Relaxed crystal structures

Zn15NiV16O48 (P1), relaxed in r2SCAN+U:
{"group": "P1", "cell": {"a": 9.889, "b": 10.052, "c": 11.313, "alpha": 68.7, "beta": 99.66, "gamma": 62.15}, "sites": [["Ni", "1a", 0.1706, 0.1754, 0.7278], ["Zn", "1a", 0.8204, 0.8233, 0.2873], ["Zn", "1a", 0.4701, 0.9743, 0.2949], ["Zn", "1a", 0.5193, 0.0301, 0.7077], ["Zn", "1a", 0.6786, 0.178, 0.214], ["Zn", "1a", 0.3246, 0.8249, 0.7834], ["Zn", "1a", 0.9742, 0.9741, 0.7922], ["Zn", "1a", 0.0278, 0.0284, 0.2063], ["Zn", "1a", 0.1783, 0.6767, 0.2155], ["Zn", "1a", 0.8242, 0.3233, 0.7855], ["Zn", "1a", 0.4738, 0.4749, 0.7927], ["Zn", "1a", 0.5276, 0.5277, 0.2052], ["Zn", "1a", 0.6754, 0.6803, 0.7129], ["Zn", "1a", 0.3206, 0.3228, 0.2861], ["Zn", "1a", 0.9719, 0.4732, 0.2952], ["Zn", "1a", 0.0264, 0.5266, 0.7055], ["V", "1a", 0.4236, 0.1801, -0.0157], ["V", "1a", 0.5834, 0.8196, 0.0159], ["V", "1a", 0.2389, 0.9862, 0.0116], ["V", "1a", 0.7682, 0.0126, -0.0099], ["V", "1a", 0.917, 0.1816, 0.4842], ["V", "1a", 0.0766, 0.8208, 0.516], ["V", "1a", 0.7309, 0.9893, 0.5104], ["V", "1a", 0.2613, 0.0149, 0.4917], ["V", "1a", 0.4171, 0.681, 0.4857], ["V", "1a", 0.577, 0.3215, 0.5159], ["V", "1a", 0.2319, 0.4863, 0.5118], ["V", "1a", 0.7623, 0.5135, 0.4896], ["V", "1a", 0.9213, 0.6814, -0.0168], ["V", "1a", 0.0821, 0.3228, 0.0119], ["V", "1a", 0.7372, 0.4878, 0.0092], ["V", "1a", 0.2674, 0.5136, -0.0104], ["O", "1a", 0.4492, 0.275, 0.1018], ["O", "1a", 0.5557, 0.7266, 0.8972], ["O", "1a", 0.527, 0.2384, 0.8899], ["O", "1a", 0.4769, 0.7634, 0.1093], ["O", "1a", 0.6331, 0.9416, 0.0996], ["O", "1a", 0.3759, 0.0571, 0.9009], ["O", "1a", 0.6957, 0.9039, 0.8947], ["O", "1a", 0.3074, 0.0974, 0.1042], ["O", "1a", 0.313, 0.0531, 0.6416], ["O", "1a", 0.6746, 0.9534, 0.3606], ["O", "1a", 0.8259, 0.603, 0.3704], ["O", "1a", 0.1675, 0.3946, 0.6284], ["O", "1a", 0.9434, 0.2756, 0.6012], ["O", "1a", 0.0502, 0.7255, 0.3991], ["O", "1a", 0.0204, 0.2389, 0.3886], ["O", "1a", 0.9722, 0.7636, 0.6104], ["O", "1a", 0.1263, 0.9429, 0.5992], ["O", "1a", 0.8664, 0.0594, 0.4007], ["O", "1a", 0.1914, 0.9042, 0.3957], ["O", "1a", 0.803, 0.0983, 0.6049], ["O", "1a", 0.8242, 0.0481, 0.1401], ["O", "1a", 0.1788, 0.9565, 0.8568], ["O", "1a", 0.3322, 0.6029, 0.8717], ["O", "1a", 0.673, 0.3994, 0.1283], ["O", "1a", 0.4434, 0.7755, 0.6048], ["O", "1a", 0.5497, 0.2276, 0.3978], ["O", "1a", 0.521, 0.7392, 0.3914], ["O", "1a", 0.4728, 0.2637, 0.6101], ["O", "1a", 0.6278, 0.4425, 0.6], ["O", "1a", 0.3669, 0.5605, 0.401], ["O", "1a", 0.6907, 0.4045, 0.3949], ["O", "1a", 0.3029, 0.5971, 0.6058], ["O", "1a", 0.3229, 0.5492, 0.1395], ["O", "1a", 0.6792, 0.4531, 0.8593], ["O", "1a", 0.8334, 0.1015, 0.8721], ["O", "1a", 0.1704, 0.9008, 0.1267], ["O", "1a", 0.9492, 0.7748, 0.1014], ["O", "1a", 0.059, 0.2281, 0.8899], ["O", "1a", 0.0267, 0.7384, 0.89], ["O", "1a", 0.9774, 0.2628, 0.1045], ["O", "1a", 0.1323, 0.4413, 0.0981], ["O", "1a", 0.8712, 0.5604, 0.8985], ["O", "1a", 0.1966, 0.4041, 0.8939], ["O", "1a", 0.8091, 0.5967, 0.1044], ["O", "1a", 0.8203, 0.5491, 0.6395], ["O", "1a", 0.1758, 0.4537, 0.3595], ["O", "1a", 0.3268, 0.1019, 0.3729], ["O", "1a", 0.6643, 0.903, 0.6283]]}

BiZn15V16O48 (P1), relaxed in r2SCAN+U:
{"group": "P1", "cell": {"a": 10.174, "b": 10.045, "c": 11.543, "alpha": 75.53, "beta": 107.61, "gamma": 61.71}, "sites": [["Bi", "1a", 0.1902, 0.2161, 0.6912], ["Zn", "1a", 0.7988, 0.7937, 0.3071], ["Zn", "1a", 0.4419, 0.9449, 0.2973], ["Zn", "1a", 0.5696, 0.0536, 0.7035], ["Zn", "1a", 0.7104, 0.2076, 0.1921], ["Zn", "1a", 0.3019, 0.7833, 0.8048], ["Zn", "1a", 0.95, 0.9428, 0.8003], ["Zn", "1a", 0.0538, 0.054, 0.1965], ["Zn", "1a", 0.2106, 0.7081, 0.1972], ["Zn", "1a", 0.79, 0.2907, 0.8005], ["Zn", "1a", 0.4441, 0.441, 0.7991], ["Zn", "1a", 0.5471, 0.5561, 0.1899], ["Zn", "1a", 0.7079, 0.7082, 0.7027], ["Zn", "1a", 0.292, 0.2986, 0.3011], ["Zn", "1a", 0.9427, 0.4439, 0.2973], ["Zn", "1a", 0.0631, 0.5682, 0.712], ["V", "1a", 0.4322, 0.1664, 0.0154], ["V", "1a", 0.5851, 0.8231, 0.0039], ["V", "1a", 0.2473, 0.9768, 0.0021], ["V", "1a", 0.7593, 0.0148, 0.0006], ["V", "1a", 0.9051, 0.1736, 0.4936], ["V", "1a", 0.0737, 0.8364, 0.4958], ["V", "1a", 0.7327, 0.9855, 0.4944], ["V", "1a", 0.2636, 0.0136, 0.4968], ["V", "1a", 0.4231, 0.6727, 0.5094], ["V", "1a", 0.5779, 0.3305, 0.4928], ["V", "1a", 0.2425, 0.4931, 0.4923], ["V", "1a", 0.7553, 0.526, 0.5014], ["V", "1a", 0.9289, 0.6676, 0.0112], ["V", "1a", 0.0723, 0.3253, -0.0065], ["V", "1a", 0.7373, 0.4846, -0.0052], ["V", "1a", 0.2549, 0.5172, -0.0004], ["O", "1a", 0.4802, 0.2668, 0.1065], ["O", "1a", 0.5287, 0.7192, 0.9024], ["O", "1a", 0.5261, 0.2076, 0.8989], ["O", "1a", 0.4774, 0.7846, 0.111], ["O", "1a", 0.6552, 0.9381, 0.1108], ["O", "1a", 0.3583, 0.06, 0.9123], ["O", "1a", 0.6956, 0.8894, 0.9034], ["O", "1a", 0.3092, 0.108, 0.1049], ["O", "1a", 0.3597, 0.061, 0.6326], ["O", "1a", 0.6534, 0.9311, 0.3712], ["O", "1a", 0.8171, 0.5793, 0.3809], ["O", "1a", 0.1953, 0.4335, 0.636], ["O", "1a", 0.9158, 0.2984, 0.5961], ["O", "1a", 0.026, 0.7352, 0.3986], ["O", "1a", 0.0319, 0.2195, 0.419], ["O", "1a", 0.9709, 0.7964, 0.601], ["O", "1a", 0.1551, 0.9324, 0.6032], ["O", "1a", 0.8472, 0.0601, 0.3912], ["O", "1a", 0.1859, 0.8994, 0.3963], ["O", "1a", 0.8021, 0.1056, 0.5987], ["O", "1a", 0.8447, 0.0629, 0.1257], ["O", "1a", 0.1615, 0.9379, 0.8684], ["O", "1a", 0.3048, 0.5821, 0.863], ["O", "1a", 0.6959, 0.4118, 0.1366], ["O", "1a", 0.4761, 0.7713, 0.604], ["O", "1a", 0.5214, 0.2255, 0.3979], ["O", "1a", 0.5253, 0.7135, 0.4012], ["O", "1a", 0.4787, 0.2927, 0.6002], ["O", "1a", 0.6395, 0.4508, 0.6035], ["O", "1a", 0.3469, 0.5696, 0.3954], ["O", "1a", 0.6587, 0.4108, 0.3879], ["O", "1a", 0.3137, 0.6108, 0.6011], ["O", "1a", 0.3358, 0.5679, 0.1233], ["O", "1a", 0.6588, 0.4283, 0.8738], ["O", "1a", 0.8132, 0.0811, 0.8667], ["O", "1a", 0.1896, 0.9153, 0.1316], ["O", "1a", 0.9834, 0.7624, 0.1056], ["O", "1a", 0.0204, 0.236, 0.8919], ["O", "1a", 0.0232, 0.7114, 0.8946], ["O", "1a", 0.9782, 0.2837, 0.1042], ["O", "1a", 0.1487, 0.4362, 0.1031], ["O", "1a", 0.8521, 0.559, 0.8985], ["O", "1a", 0.1907, 0.3891, 0.9014], ["O", "1a", 0.8249, 0.5944, 0.106], ["O", "1a", 0.8402, 0.5751, 0.623], ["O", "1a", 0.1587, 0.4344, 0.3772], ["O", "1a", 0.3078, 0.0856, 0.3705], ["O", "1a", 0.6874, 0.9141, 0.6301]]}

CaZn15V16O48 (P1), relaxed in HSE06:
{"group": "P1", "cell": {"a": 10.052, "b": 10.107, "c": 11.573, "alpha": 72.57, "beta": 104.6, "gamma": 61.61}, "sites": [["Ca", "1a", 0.1776, 0.1843, 0.7096], ["Zn", "1a", 0.8039, 0.8054, 0.308], ["Zn", "1a", 0.455, 0.953, 0.3109], ["Zn", "1a", 0.5478, 0.0467, 0.6997], ["Zn", "1a", 0.703, 0.1937, 0.2004], ["Zn", "1a", 0.3091, 0.791, 0.8044], ["Zn", "1a", 0.9667, 0.9554, 0.7999], ["Zn", "1a", 0.0583, 0.0377, 0.2035], ["Zn", "1a", 0.1914, 0.6895, 0.2042], ["Zn", "1a", 0.8068, 0.3094, 0.8007], ["Zn", "1a", 0.4623, 0.4464, 0.8071], ["Zn", "1a", 0.5359, 0.5456, 0.1916], ["Zn", "1a", 0.6972, 0.6955, 0.7017], ["Zn", "1a", 0.2995, 0.299, 0.3026], ["Zn", "1a", 0.9602, 0.4551, 0.3016], ["Zn", "1a", 0.0515, 0.5436, 0.7023], ["V", "1a", 0.4312, 0.1661, 0.0109], ["V", "1a", 0.5863, 0.8241, 0.0131], ["V", "1a", 0.2381, 0.9906, 0.0063], ["V", "1a", 0.7702, 0.017, -0.0025], ["V", "1a", 0.9008, 0.1804, 0.4889], ["V", "1a", 0.0764, 0.8265, 0.5102], ["V", "1a", 0.7243, 0.9962, 0.5012], ["V", "1a", 0.2503, 0.023, 0.4987], ["V", "1a", 0.4187, 0.6723, 0.5071], ["V", "1a", 0.574, 0.3314, 0.5029], ["V", "1a", 0.2273, 0.4984, 0.4983], ["V", "1a", 0.7527, 0.5269, 0.4933], ["V", "1a", 0.915, 0.6763, -0.0073], ["V", "1a", 0.0813, 0.3244, 0.0087], ["V", "1a", 0.7295, 0.496, -0.0011], ["V", "1a", 0.2523, 0.5216, -0.0046], ["O", "1a", 0.4752, 0.2614, 0.1035], ["O", "1a", 0.539, 0.727, 0.8986], ["O", "1a", 0.5387, 0.2071, 0.9044], ["O", "1a", 0.4854, 0.772, 0.1026], ["O", "1a", 0.6529, 0.9343, 0.1103], ["O", "1a", 0.3715, 0.0568, 0.919], ["O", "1a", 0.6769, 0.9104, 0.8979], ["O", "1a", 0.3099, 0.1, 0.1076], ["O", "1a", 0.3458, 0.0503, 0.6259], ["O", "1a", 0.6631, 0.9351, 0.375], ["O", "1a", 0.8151, 0.5877, 0.3769], ["O", "1a", 0.1787, 0.4181, 0.621], ["O", "1a", 0.9132, 0.3013, 0.5876], ["O", "1a", 0.0332, 0.7326, 0.3965], ["O", "1a", 0.0234, 0.228, 0.4026], ["O", "1a", 0.9812, 0.7759, 0.6037], ["O", "1a", 0.1438, 0.9376, 0.603], ["O", "1a", 0.8524, 0.0597, 0.3974], ["O", "1a", 0.1829, 0.8992, 0.3998], ["O", "1a", 0.7985, 0.1068, 0.6023], ["O", "1a", 0.8364, 0.0684, 0.119], ["O", "1a", 0.17, 0.953, 0.8588], ["O", "1a", 0.319, 0.5816, 0.8731], ["O", "1a", 0.6855, 0.4082, 0.1251], ["O", "1a", 0.4696, 0.7642, 0.5984], ["O", "1a", 0.5324, 0.2256, 0.3977], ["O", "1a", 0.5261, 0.7138, 0.3987], ["O", "1a", 0.4761, 0.2802, 0.5973], ["O", "1a", 0.6343, 0.4438, 0.6039], ["O", "1a", 0.3483, 0.5718, 0.3999], ["O", "1a", 0.6585, 0.4148, 0.388], ["O", "1a", 0.3073, 0.6034, 0.6056], ["O", "1a", 0.3256, 0.5635, 0.1269], ["O", "1a", 0.6654, 0.4403, 0.8683], ["O", "1a", 0.8234, 0.0879, 0.8776], ["O", "1a", 0.1851, 0.9059, 0.1235], ["O", "1a", 0.9517, 0.7895, 0.0953], ["O", "1a", 0.0435, 0.2264, 0.8924], ["O", "1a", 0.0267, 0.7274, 0.8947], ["O", "1a", 0.9828, 0.2718, 0.0976], ["O", "1a", 0.1495, 0.4324, 0.0989], ["O", "1a", 0.8575, 0.5592, 0.8976], ["O", "1a", 0.1912, 0.3934, 0.8989], ["O", "1a", 0.809, 0.6026, 0.1033], ["O", "1a", 0.83, 0.5695, 0.6192], ["O", "1a", 0.1603, 0.4523, 0.3606], ["O", "1a", 0.3048, 0.0935, 0.366], ["O", "1a", 0.6854, 0.9061, 0.6298]]}
